Relaxed structures from a DFT study of an O vacancy holding one H in amorphous Ga-Zn oxide (Ga:Zn = 2:1)

They can include metastable forms and reference structures, such as a clean host or a free molecule. Learned potentials proposed many of the starting structures, and made any amorphous part.

A periodic cell (Ga48HO95Zn24, charge +1), relaxed in r2SCAN:
168
Lattice="12.8389 0 0 0 12.8389 0 0 0 12.8389" pbc="T T T"
O 6.428 1.984 0.093
O 1.442 4.037 0.058
Zn 9.281 7.846 0.085
Zn 4.414 8.248 0.116
Ga 12.454 3.973 0.312
O 11.123 10.651 0.333
O 11.851 2.192 0.398
O 5.242 12.255 0.396
O 0.623 12.521 0.39
O 4.767 6.371 0.545
O 5.849 9.6 0.453
O 6.945 4.667 0.769
Zn 3.451 11.229 0.808
Ga 10.106 1.425 0.903
Zn 2.762 2.822 0.922
O 9.249 12.545 0.945
O 7.707 7.675 1.27
O 3.212 9.228 1.275
Ga 7.229 2.936 1.41
Ga 12.808 0.985 1.485
Ga 11.91 6.655 1.498
O 10.697 8.026 1.515
O 9.041 2.763 1.607
Ga 1.453 8.815 1.75
O 11.686 4.832 1.793
Ga 6.893 9.189 1.908
Ga 11.236 9.749 1.937
Ga 7.394 6.022 1.993
O 1.393 1.931 2.091
O 3.944 3.837 2.156
Ga 4.387 5.659 2.173
O 0.737 7.119 2.201
O 7.402 10.92 2.32
O 0.186 10.107 2.376
Zn 5.791 12.034 2.352
O 11.218 0.821 2.462
Ga 8.966 11.812 2.647
Zn 10.113 4.05 2.677
O 8.995 5.655 2.807
O 3.896 11.516 2.767
O 6.439 2.499 3.021
O 5.977 5.86 3.131
Zn 3.984 9.524 3.106
O 10.195 10.575 3.174
O 3.321 6.572 3.306
O 5.762 8.915 3.414
Ga 1.589 6.078 3.484
Ga 4.76 3.041 3.637
O 2.194 9.184 3.749
O 8.718 0.412 3.816
Ga 1.758 2.506 3.757
O 1.345 4.335 3.951
O 5.696 0.075 4.088
Ga 10.437 1.261 4.113
O 3.446 1.741 4.073
Ga 0.963 10.562 4.08
Ga 9.261 6.759 4.248
O 8.482 8.433 4.242
Ga 7.094 1.239 4.324
O 10.121 3.032 4.308
O 1.702 12.239 4.345
Ga 3.673 12.667 4.286
O 10.947 7.481 4.439
Zn 10.333 9.491 4.827
Zn 5.162 6.037 4.875
Ga 6.853 8.855 4.909
O 0.547 2.282 5.107
O 4.889 4.098 5.121
O 0.978 6.694 5.13
O 12.384 10.173 5.183
Zn 2.426 8.024 5.333
Zn 0.388 0.388 5.443
O 11.309 0.384 5.419
Zn 8.818 3.594 5.61
O 8.775 5.607 5.642
Ga 12.081 6.77 5.648
O 7.286 2.353 5.749
Ga 0.536 4.034 5.692
O 6.432 7.333 5.995
O 6.846 10.327 6.016
O 11.798 4.986 6.143
O 3.798 6.846 6.082
O 3.983 12.112 6.145
O 10.017 10.355 6.513
Zn 5.742 3.274 6.633
O 1.825 9.33 6.555
Zn 10.81 11.989 6.688
Ga 0.041 9.504 6.817
Ga 7.911 6.576 6.945
Ga 5.475 11.197 6.926
O 1.843 4.227 6.951
O 11.976 7.876 7.149
O 1.154 0.288 7.193
Ga 3.13 5.542 7.186
Zn 5.037 7.934 7.251
O 8.904 8.056 7.344
Zn 8.338 9.984 7.275
O 9.53 3.324 7.458
Ga 2.929 12.822 7.518
O 4.684 9.724 7.683
Ga 10.852 4.544 7.785
O 4.339 4.325 7.894
O 3.668 1.509 8.134
Zn 2.817 9.792 8.056
Ga 10.493 7.783 8.246
O 6.098 12.418 8.159
O 12.788 10.505 8.317
Zn 2.778 3.137 8.406
O 7.457 5.564 8.37
O 6.501 2.909 8.461
O 2.212 6.452 8.518
O 11.351 12.447 8.545
O 12.408 4.15 8.638
Ga 8.308 2.759 8.722
Ga 0.502 12.395 8.748
O 10.179 6.015 8.796
Zn 5.4 1.333 8.866
O 4.855 6.914 8.896
O 2.423 11.59 8.917
Zn 5.768 4.81 9.072
Ga 0.797 5.448 9.149
O 8.048 10.614 9.101
O 8.486 0.9 9.335
O 10.472 9.077 9.596
Ga 7.226 12.204 9.627
Zn 0.106 2.57 9.705
Ga 11.496 10.648 9.669
Ga 10.266 0.48 9.787
O 11.042 2.11 9.807
O 2.248 8.933 9.784
O 1.757 3.935 9.943
Ga 3.255 7.375 9.923
Ga 8.466 5.842 9.994
O 12.615 6.731 10.015
O 7.751 7.804 9.952
O 0.869 0.85 10.062
O 8.745 3.898 10.193
Ga 8.698 9.339 10.248
Ga 6.021 7.432 10.274
Ga 2.074 10.563 10.53
O 5.899 0.74 10.641
H 5.528 10.688 10.685
O 6.49 5.65 10.825
O 0.197 10.914 10.789
O 10.366 11.75 10.778
Ga 10.155 3.093 11.076
Ga 11.301 6.082 11.133
O 4.608 8.182 11.079
O 2.391 6.455 11.302
Ga 2.535 4.63 11.518
O 9.546 6.491 11.466
O 11.453 4.261 11.57
Zn 0.821 7.615 11.599
O 7.708 11.931 11.562
Zn 1.815 0.414 11.702
Zn 7.66 1.114 11.717
O 4.249 4.034 11.701
O 9.482 1.63 11.949
O 2.775 11.491 11.883
O 8.834 9.565 12.063
Ga 6.096 10.989 12.103
Ga 4.971 1.033 12.26
Ga 5.593 5.054 12.345
Ga 9.478 11.313 12.363
O 3.243 1.463 12.5
O 12.364 6.504 12.587
Ga 0.036 10.864 12.655
O 0.822 9.158 12.803

A periodic cell (Ga48HO95Zn24, charge +1), relaxed in HSE06:
168
Lattice="12.8389 0 0 0 12.8389 0 0 0 12.8389" pbc="T T T"
O 6.43 1.971 0.101
O 1.432 4.03 0.051
Zn 9.279 7.848 0.086
Zn 4.425 8.246 0.122
Ga 12.448 3.975 0.314
O 11.135 10.649 0.326
O 11.845 2.197 0.407
O 5.241 12.248 0.393
O 0.61 12.524 0.385
O 5.859 9.6 0.457
O 4.767 6.368 0.555
O 6.933 4.667 0.776
Zn 3.459 11.224 0.802
Ga 10.103 1.429 0.904
Zn 2.755 2.817 0.918
O 9.265 12.539 0.938
O 7.711 7.678 1.284
O 3.21 9.23 1.275
Ga 7.225 2.937 1.406
Ga 12.803 0.988 1.48
Ga 11.921 6.656 1.494
O 10.715 8.027 1.503
O 9.033 2.761 1.605
O 11.682 4.839 1.788
Ga 1.455 8.817 1.753
Ga 6.895 9.193 1.915
Ga 11.247 9.749 1.926
Ga 7.386 6.024 1.995
O 1.385 1.929 2.095
O 3.943 3.833 2.158
Ga 4.385 5.651 2.175
O 0.743 7.119 2.197
O 7.407 10.924 2.313
O 0.191 10.101 2.381
Zn 5.792 12.03 2.363
O 11.217 0.824 2.455
Ga 8.972 11.811 2.637
Zn 10.103 4.056 2.671
O 8.978 5.657 2.818
O 3.9 11.524 2.775
O 6.437 2.494 3.014
O 5.97 5.869 3.127
Zn 3.981 9.536 3.102
O 10.192 10.564 3.152
O 3.315 6.553 3.306
O 5.766 8.932 3.418
Ga 1.585 6.075 3.48
Ga 4.762 3.034 3.631
O 8.721 0.41 3.804
Ga 1.759 2.512 3.754
O 2.197 9.185 3.755
O 1.337 4.336 3.948
O 5.696 0.09 4.089
Ga 10.438 1.26 4.104
O 3.442 1.742 4.064
Ga 0.965 10.558 4.083
Ga 7.101 1.24 4.315
O 10.125 3.027 4.298
Ga 9.251 6.76 4.255
O 8.474 8.43 4.253
Ga 3.671 12.672 4.289
O 10.934 7.474 4.45
O 1.705 12.23 4.352
Zn 10.331 9.499 4.82
Zn 5.15 6.03 4.875
Ga 6.849 8.858 4.913
O 0.569 2.292 5.116
O 4.904 4.087 5.111
O 0.963 6.691 5.115
O 12.391 10.171 5.184
Zn 2.406 8.016 5.339
Zn 0.393 0.4 5.445
O 11.313 0.387 5.406
Zn 8.838 3.592 5.613
O 8.77 5.614 5.648
Ga 12.074 6.769 5.649
O 7.301 2.351 5.734
Ga 0.548 4.041 5.693
O 6.43 7.336 5.995
O 6.836 10.326 6.019
O 3.791 6.842 6.086
O 11.81 4.987 6.151
O 3.986 12.13 6.152
O 10 10.384 6.49
Zn 5.758 3.266 6.621
O 1.808 9.311 6.569
Zn 10.796 12.013 6.69
Ga 0.032 9.507 6.819
Ga 7.91 6.586 6.945
Ga 5.472 11.202 6.926
O 1.851 4.239 6.95
O 11.961 7.884 7.141
O 1.157 0.292 7.197
Ga 3.136 5.549 7.202
Zn 5.033 7.933 7.249
Zn 8.339 9.996 7.271
O 8.896 8.062 7.355
O 9.538 3.328 7.466
Ga 2.927 12.831 7.523
O 4.672 9.728 7.656
Ga 10.861 4.546 7.788
O 4.348 4.331 7.892
Zn 2.813 9.797 8.051
O 3.668 1.504 8.159
Ga 10.487 7.785 8.243
O 6.103 12.409 8.165
O 12.773 10.52 8.309
Zn 2.791 3.145 8.399
O 7.458 5.584 8.375
O 6.512 2.903 8.451
O 2.214 6.446 8.531
O 11.347 12.456 8.545
O 12.412 4.152 8.641
Ga 8.315 2.755 8.722
Ga 0.496 12.4 8.742
O 10.179 6.018 8.781
Zn 5.409 1.324 8.872
O 4.85 6.925 8.897
O 2.416 11.592 8.909
Zn 5.783 4.799 9.068
O 8.047 10.61 9.106
Ga 0.802 5.443 9.158
O 8.488 0.898 9.336
O 10.47 9.084 9.584
Ga 7.226 12.195 9.633
Zn 0.098 2.567 9.711
Ga 11.494 10.651 9.668
Ga 10.265 0.48 9.785
O 11.034 2.108 9.819
O 2.269 8.941 9.785
O 1.758 3.934 9.945
Ga 3.258 7.379 9.931
Ga 8.475 5.846 9.988
O 12.613 6.717 10.021
O 7.75 7.8 9.972
O 0.862 0.843 10.059
O 8.748 3.9 10.185
Ga 8.699 9.335 10.244
Ga 6.021 7.417 10.27
Ga 2.068 10.569 10.517
O 5.902 0.729 10.648
H 5.541 10.684 10.685
O 6.481 5.642 10.826
O 0.194 10.902 10.783
O 10.369 11.754 10.772
Ga 10.146 3.093 11.078
Ga 11.305 6.074 11.139
O 4.617 8.166 11.085
O 2.391 6.452 11.299
Ga 2.528 4.63 11.519
O 9.555 6.49 11.457
O 11.441 4.257 11.578
Zn 0.821 7.606 11.607
O 7.712 11.923 11.563
Zn 1.816 0.411 11.702
Zn 7.662 1.099 11.728
O 4.237 4.042 11.721
O 2.753 11.48 11.884
O 9.475 1.641 11.957
O 8.851 9.567 12.053
Ga 6.106 10.987 12.11
Ga 4.975 1.025 12.263
Ga 5.586 5.06 12.347
Ga 9.493 11.31 12.358
O 3.252 1.457 12.499
O 12.368 6.491 12.587
Ga 0.045 10.864 12.646
O 0.819 9.156 12.809

A periodic cell (Ga48HO95Zn24, net moment 1 μB), relaxed in r2SCAN:
168
Lattice="12.8389 0 0 0 12.8389 0 0 0 12.8389" pbc="T T T"
Zn 9.257 7.785 0.038
O 1.423 4.048 0.066
O 11.191 10.699 0.173
Ga 12.444 3.895 0.294
Zn 4.534 8.253 0.272
O 11.836 2.119 0.379
O 0.728 12.485 0.449
O 4.798 6.345 0.628
O 5.242 12.341 0.694
O 6.902 4.567 0.848
O 5.885 9.599 0.768
Ga 10.072 1.388 0.904
Zn 3.421 11.384 0.891
Zn 2.73 2.885 0.976
O 9.355 12.49 1.044
O 7.666 7.588 1.213
Ga 7.246 2.792 1.341
O 3.164 9.292 1.264
Ga 11.935 6.635 1.396
O 10.72 8.004 1.426
Ga 12.822 0.948 1.494
Ga 1.399 8.842 1.577
O 11.681 4.822 1.741
Ga 11.252 9.756 1.737
O 9.018 2.666 1.765
Ga 7.365 5.96 1.997
O 0.75 7.14 2.131
O 1.283 2.045 2.155
O 3.918 3.841 2.235
Ga 7.031 9.072 2.159
Ga 4.386 5.652 2.254
O 0.159 10.039 2.344
O 11.273 0.819 2.493
O 7.422 10.893 2.523
Zn 5.795 11.974 2.623
Zn 10.124 4.046 2.655
Ga 9.013 11.79 2.718
O 8.991 5.621 2.778
O 6.355 2.232 2.941
O 3.855 11.59 2.886
Zn 3.903 9.525 3.103
O 10.236 10.482 3.062
O 5.983 5.82 3.208
O 3.297 6.576 3.364
Ga 1.543 6.143 3.484
O 5.625 8.873 3.465
Ga 4.755 2.946 3.632
Ga 1.692 2.574 3.821
O 2.165 9.27 3.843
O 8.848 0.421 3.876
O 8.192 8.332 3.92
O 3.37 1.686 4.026
O 1.301 4.404 4.043
Ga 0.81 10.528 4.041
Ga 10.535 1.325 4.107
Ga 9.168 6.771 4.186
Ga 3.159 12.654 4.229
Ga 7.272 1.301 4.345
O 10.23 3.097 4.33
O 1.341 12.297 4.291
O 10.817 7.534 4.476
O 6.039 12.767 4.473
Zn 10.411 9.496 4.738
Zn 5.125 5.945 4.948
Ga 6.724 8.757 4.928
O 4.852 3.988 5.128
O 0.895 6.82 5.083
O 12.322 10.142 5.239
Zn 2.434 8.055 5.348
O 0.728 2.349 5.364
O 11.327 0.503 5.493
Zn 8.883 3.645 5.6
O 8.743 5.633 5.598
O 7.319 2.459 5.723
Ga 12.015 6.85 5.656
Zn 0.35 0.471 5.785
Ga 0.562 4.142 5.805
O 3.796 12.124 5.921
O 6.676 10.252 5.957
Ga 5.67 11.802 6.021
O 3.808 6.884 6.128
O 6.416 7.265 6.055
O 9.614 10.503 6.12
O 11.802 5.072 6.209
Zn 10.555 12.014 6.506
O 1.844 9.302 6.645
Zn 5.636 3.173 6.686
Ga 0.077 9.559 6.875
Ga 7.923 6.535 6.968
O 11.932 7.966 7.147
O 1.696 4.538 7.191
O 8.89 8.06 7.243
Zn 8.227 9.966 7.232
Ga 3.166 5.68 7.349
Zn 5.078 7.93 7.336
O 1.262 0.134 7.405
O 9.542 3.388 7.45
Ga 3.101 0.051 7.505
Ga 10.873 4.565 7.83
O 4.745 9.709 7.812
O 5.885 12.37 7.77
O 3.911 1.624 7.926
O 4.335 4.396 7.927
Zn 2.812 9.774 8.123
Ga 10.442 7.843 8.226
O 12.814 10.585 8.337
O 7.511 5.533 8.409
O 10.839 12.277 8.357
O 6.463 2.938 8.469
Zn 2.957 3.105 8.613
Ga 8.287 2.91 8.722
O 12.373 4.057 8.715
O 2.285 6.615 8.665
O 10.209 6.075 8.773
Zn 5.641 1.181 8.921
Ga 5.783 10.851 8.86
Ga 0.879 5.369 9.008
O 4.939 6.917 8.998
O 7.554 10.306 9.032
O 2.825 11.662 8.972
Zn 5.803 4.802 9.107
Ga 0.924 12.16 9.116
O 8.316 1.183 9.427
O 10.343 9.224 9.454
Ga 11.339 10.847 9.528
Ga 9.973 0.427 9.621
Zn 0.057 2.433 9.674
O 11.049 1.889 9.885
O 1.859 3.994 9.947
O 12.695 6.64 9.948
Ga 8.587 5.847 10.013
O 7.855 7.712 10.03
O 2.666 9.178 9.979
O 1.192 0.963 10.059
Ga 3.372 7.462 10.052
O 8.878 3.964 10.173
Ga 8.618 9.404 10.252
Ga 6.134 7.332 10.387
Ga 3.608 10.704 10.535
O 12.811 11.371 10.625
O 5.555 0.579 10.71
O 10.046 11.727 10.678
O 6.486 5.544 10.897
Ga 10.16 2.963 11.084
Ga 11.397 5.981 11.088
O 4.809 8.189 11.226
H 5.251 10.674 11.245
Zn 7.542 0.923 11.343
O 2.49 6.558 11.428
O 11.48 4.162 11.541
O 9.664 6.432 11.487
Zn 0.837 7.64 11.497
Ga 2.512 4.717 11.559
Zn 1.889 0.45 11.772
O 4.167 4.001 11.851
O 2.783 11.499 11.929
O 7.667 11.874 11.912
O 9.315 1.681 12.05
O 8.848 9.517 12.06
Ga 4.959 1.05 12.375
Ga 5.572 4.979 12.417
Ga 0.11 10.946 12.4
Ga 9.437 11.317 12.379
O 12.458 6.462 12.517
Ga 6.214 11.052 12.549
O 0.738 9.193 12.672
O 3.239 1.384 12.788
O 6.484 2.007 12.759

A periodic cell (Ga48HO95Zn24, net moment 1 μB), relaxed in HSE06:
168
Lattice="12.8389 0 0 0 12.8389 0 0 0 12.8389" pbc="T T T"
Zn 9.262 7.792 0.041
O 1.398 4.044 0.06
O 11.186 10.675 0.179
Ga 12.432 3.889 0.307
Zn 4.541 8.255 0.266
O 11.825 2.121 0.383
O 0.697 12.483 0.426
O 4.793 6.35 0.643
O 5.253 12.326 0.691
O 5.895 9.595 0.762
Ga 10.068 1.393 0.905
Zn 2.757 2.899 0.936
O 6.884 4.567 0.86
Zn 3.442 11.373 0.885
O 9.379 12.488 1.041
O 7.676 7.59 1.225
Ga 7.24 2.796 1.347
O 3.161 9.291 1.268
Ga 11.948 6.635 1.4
O 10.736 8 1.428
Ga 12.823 0.952 1.481
Ga 1.398 8.842 1.556
O 11.676 4.83 1.741
Ga 11.263 9.75 1.746
O 9.011 2.667 1.762
Ga 7.358 5.964 1.999
O 1.29 2.04 2.137
O 0.76 7.143 2.131
O 3.916 3.841 2.248
Ga 7.03 9.075 2.159
Ga 4.385 5.648 2.262
O 0.172 10.026 2.347
O 11.281 0.83 2.489
O 7.437 10.892 2.507
Zn 5.806 11.965 2.629
Zn 10.112 4.051 2.656
Ga 9.025 11.788 2.709
O 8.975 5.622 2.79
O 6.356 2.231 2.947
O 3.867 11.596 2.893
Zn 3.901 9.533 3.102
O 10.242 10.48 3.058
O 5.979 5.835 3.207
O 3.297 6.562 3.373
Ga 1.547 6.144 3.483
O 5.633 8.894 3.465
Ga 4.755 2.94 3.63
Ga 1.696 2.578 3.795
O 8.854 0.419 3.863
O 8.188 8.329 3.925
O 2.185 9.277 3.877
O 3.368 1.685 4.021
O 1.304 4.405 4.03
Ga 0.825 10.518 4.041
Ga 10.54 1.323 4.099
Ga 9.163 6.775 4.19
Ga 3.166 12.654 4.23
Ga 7.283 1.298 4.339
O 10.229 3.09 4.323
O 1.355 12.283 4.295
O 10.807 7.531 4.494
O 6.058 12.764 4.482
Zn 10.424 9.512 4.746
Zn 5.113 5.943 4.946
Ga 6.724 8.761 4.925
O 4.872 3.981 5.119
O 0.887 6.808 5.077
O 12.34 10.123 5.229
O 0.733 2.355 5.336
Zn 2.417 8.046 5.367
O 11.328 0.497 5.482
Zn 8.9 3.646 5.606
O 8.74 5.64 5.603
O 7.34 2.454 5.712
Ga 12.014 6.847 5.657
Zn 0.355 0.48 5.768
Ga 0.581 4.141 5.793
O 3.808 12.143 5.925
O 6.414 7.273 6.05
O 6.676 10.255 5.951
Ga 5.678 11.807 6.027
O 3.804 6.877 6.136
O 9.633 10.508 6.14
O 11.823 5.069 6.211
Zn 10.535 12.047 6.528
Zn 5.667 3.173 6.67
O 1.825 9.267 6.682
Ga 0.068 9.56 6.876
Ga 7.918 6.542 6.961
O 11.923 7.97 7.141
O 1.72 4.51 7.179
Zn 8.223 9.976 7.227
Zn 5.077 7.927 7.336
O 8.872 8.066 7.256
O 1.259 0.151 7.4
Ga 3.171 5.676 7.357
Ga 3.09 0.056 7.504
O 9.55 3.402 7.462
Ga 10.89 4.57 7.826
O 4.754 9.712 7.801
O 5.907 12.362 7.774
O 3.907 1.609 7.947
O 4.348 4.397 7.919
Zn 2.831 9.784 8.113
Ga 10.434 7.861 8.211
O 12.767 10.632 8.296
O 7.509 5.554 8.412
O 10.794 12.297 8.376
O 6.479 2.934 8.456
Zn 2.949 3.119 8.567
Ga 8.297 2.916 8.729
O 12.383 4.064 8.716
O 10.211 6.088 8.739
O 2.278 6.6 8.664
Zn 5.641 1.176 8.923
Ga 5.783 10.846 8.859
Ga 0.883 5.366 9.025
O 4.924 6.922 8.993
O 7.542 10.285 9.039
O 2.808 11.659 8.959
Zn 5.816 4.783 9.102
Ga 0.912 12.155 9.102
O 8.32 1.203 9.447
O 10.327 9.236 9.443
Ga 11.317 10.862 9.523
Ga 9.97 0.449 9.654
Zn 0.043 2.424 9.675
O 11.032 1.918 9.896
O 1.87 3.995 9.946
Ga 8.63 5.867 9.975
O 12.693 6.631 9.957
Ga 3.37 7.462 10.045
O 2.669 9.173 9.967
O 1.159 0.941 10.062
O 7.835 7.687 10.057
O 8.874 3.987 10.172
Ga 8.602 9.375 10.247
Ga 6.113 7.295 10.391
Ga 3.598 10.7 10.52
O 12.816 11.325 10.605
O 5.562 0.588 10.717
O 10.077 11.76 10.707
O 6.404 5.511 10.902
Ga 10.143 2.986 11.095
Ga 11.411 5.986 11.111
O 4.805 8.184 11.219
H 5.278 10.667 11.221
Zn 7.538 0.923 11.361
O 2.489 6.552 11.413
O 9.681 6.454 11.464
Zn 0.841 7.646 11.49
O 11.461 4.175 11.566
Ga 2.488 4.718 11.563
Zn 1.89 0.432 11.768
O 2.805 11.494 11.922
O 7.677 11.872 11.925
O 4.107 3.982 11.97
O 8.854 9.517 12.043
O 9.309 1.703 12.058
Ga 4.959 1.032 12.382
Ga 5.538 4.97 12.441
Ga 0.086 10.942 12.387
Ga 9.441 11.311 12.379
O 12.469 6.475 12.525
Ga 6.221 11.046 12.542
O 0.742 9.201 12.664
O 3.242 1.357 12.79
O 6.472 1.998 12.781

A periodic cell (Ga48HO95Zn24, charge -1), relaxed in r2SCAN:
168
Lattice="12.8389 0 0 0 12.8389 0 0 0 12.8389" pbc="T T T"
Zn 9.246 7.799 0.034
O 1.329 4.046 0.132
Zn 4.354 8.247 0.177
O 11.356 10.782 0.182
Ga 12.33 4.02 0.266
O 5.766 9.649 0.273
O 6.466 1.724 0.419
O 11.728 2.218 0.403
O 5.019 12.302 0.397
O 0.635 12.62 0.496
Ga 9.975 1.408 0.846
O 6.827 4.724 0.775
O 9.173 12.462 0.803
O 4.891 6.512 0.884
Zn 3.249 11.388 0.892
Zn 2.595 2.942 1.147
O 7.659 7.71 1.219
O 3.122 9.276 1.263
Ga 7.176 3.036 1.421
Ga 11.855 6.659 1.42
O 10.726 8.09 1.39
Ga 12.697 1.044 1.521
O 8.978 2.753 1.623
Ga 1.383 8.821 1.716
Ga 6.8 9.248 1.738
Ga 11.341 9.821 1.732
O 11.609 4.853 1.792
Ga 7.248 6.077 1.975
O 0.677 7.112 2.16
O 1.175 2.046 2.286
O 3.829 3.91 2.346
O 7.302 10.937 2.297
Zn 5.724 12.117 2.252
O 11.078 0.75 2.39
Ga 4.347 5.702 2.383
O 0.196 10.096 2.467
Ga 8.908 11.782 2.541
Zn 10.042 4.042 2.64
O 8.892 5.632 2.723
O 3.82 11.559 2.789
O 10.161 10.518 2.941
O 6.444 2.639 3.101
Zn 3.928 9.573 3.087
O 5.975 5.835 3.3
O 5.695 8.903 3.283
O 3.174 6.635 3.386
Ga 1.462 6.066 3.494
O 8.688 0.381 3.731
Ga 4.744 3.048 3.715
Ga 1.699 2.499 3.947
O 2.198 9.269 3.853
O 5.662 0.138 4
Ga 10.402 1.224 4.067
O 3.416 1.761 4.096
O 1.266 4.344 4.106
O 8.359 8.312 4.119
Ga 0.975 10.652 4.137
Ga 9.161 6.651 4.203
Ga 7.092 1.251 4.263
O 10.137 3.009 4.271
Ga 3.65 12.705 4.3
O 10.847 7.41 4.373
O 1.69 12.341 4.43
Zn 10.098 9.335 4.517
Ga 6.757 8.815 4.793
Zn 5.29 5.921 5.086
O 0.874 6.78 5.094
O 11.384 0.43 5.345
O 4.863 4.025 5.265
Zn 2.475 7.966 5.283
O 12.486 10.394 5.399
O 0.792 2.323 5.529
Zn 8.836 3.533 5.59
O 8.707 5.536 5.609
Ga 11.99 6.794 5.634
Zn 0.424 0.415 5.726
O 7.332 2.267 5.751
Ga 0.563 4.124 5.883
O 6.746 10.263 5.931
O 6.457 7.34 6.014
O 9.721 10.441 5.965
O 3.839 6.812 6.121
O 4.008 12.172 6.13
O 11.773 5.022 6.224
Zn 10.964 11.734 6.34
Zn 5.768 3.159 6.68
O 1.923 9.088 6.718
Ga 0.174 9.463 6.893
Ga 5.439 11.18 6.884
Ga 7.932 6.539 6.959
O 11.943 7.912 7.111
Zn 8.364 9.875 7.083
O 1.722 4.543 7.247
Zn 5.039 8.014 7.224
O 9.003 7.983 7.27
O 9.573 3.246 7.413
Ga 3.205 5.678 7.391
O 1.176 12.825 7.439
Ga 2.997 12.835 7.562
O 4.613 9.767 7.652
Ga 10.843 4.483 7.846
O 3.729 1.596 8.006
O 4.334 4.401 8.06
O 6.031 12.376 8.189
O 7.529 5.469 8.334
Ga 10.53 7.699 8.28
Zn 2.759 9.667 8.272
O 11.096 12.087 8.271
O 6.482 2.854 8.428
O 0.17 10.309 8.487
Ga 8.28 2.741 8.64
Zn 2.89 3.161 8.63
O 12.393 4.022 8.681
O 2.315 6.558 8.748
O 10.255 5.958 8.875
O 4.984 7.083 8.913
O 8.133 10.464 8.895
Zn 5.374 1.307 8.971
Zn 5.805 4.907 9.144
Ga 0.859 5.366 9.061
O 2.805 11.612 9.074
O 8.45 0.843 9.153
Ga 0.905 12.107 9.182
Ga 7.388 12.063 9.383
Ga 10.216 0.316 9.462
Ga 11.449 10.663 9.515
O 10.529 9.026 9.573
Zn 0.127 2.457 9.687
O 11.11 1.831 9.832
O 1.791 3.972 10.032
O 12.656 6.644 9.964
O 7.891 7.693 9.968
O 1.197 0.949 10.081
O 8.867 3.805 10.068
Ga 8.362 5.753 10.113
Ga 3.395 7.301 10.135
Ga 6.084 7.996 10.142
O 2.888 9.092 10.127
Ga 8.755 9.312 10.206
H 6.064 9.552 10.176
O 10.054 11.671 10.582
Ga 3.549 10.766 10.692
O 12.755 11.4 10.655
O 5.658 1.185 10.818
O 6.636 5.362 10.824
Ga 10.163 2.901 11
Ga 11.266 5.956 10.987
O 7.253 11.861 11.235
O 11.435 4.134 11.448
O 4.883 7.337 11.395
O 9.557 6.371 11.524
O 2.345 6.532 11.502
Zn 0.722 7.575 11.613
Zn 7.473 1.005 11.694
Ga 2.457 4.698 11.652
Zn 1.777 0.556 11.862
O 9.284 1.616 11.941
Ga 5.655 11.069 11.874
O 4.172 4.221 11.956
O 8.91 9.577 12.026
O 2.33 11.39 12.015
Ga 5.5 5.44 12.276
Ga 9.697 11.249 12.32
Ga 0.358 10.962 12.397
Ga 4.87 1.238 12.462
O 12.306 6.333 12.524
O 3.138 1.552 12.795
O 0.658 9.118 12.799
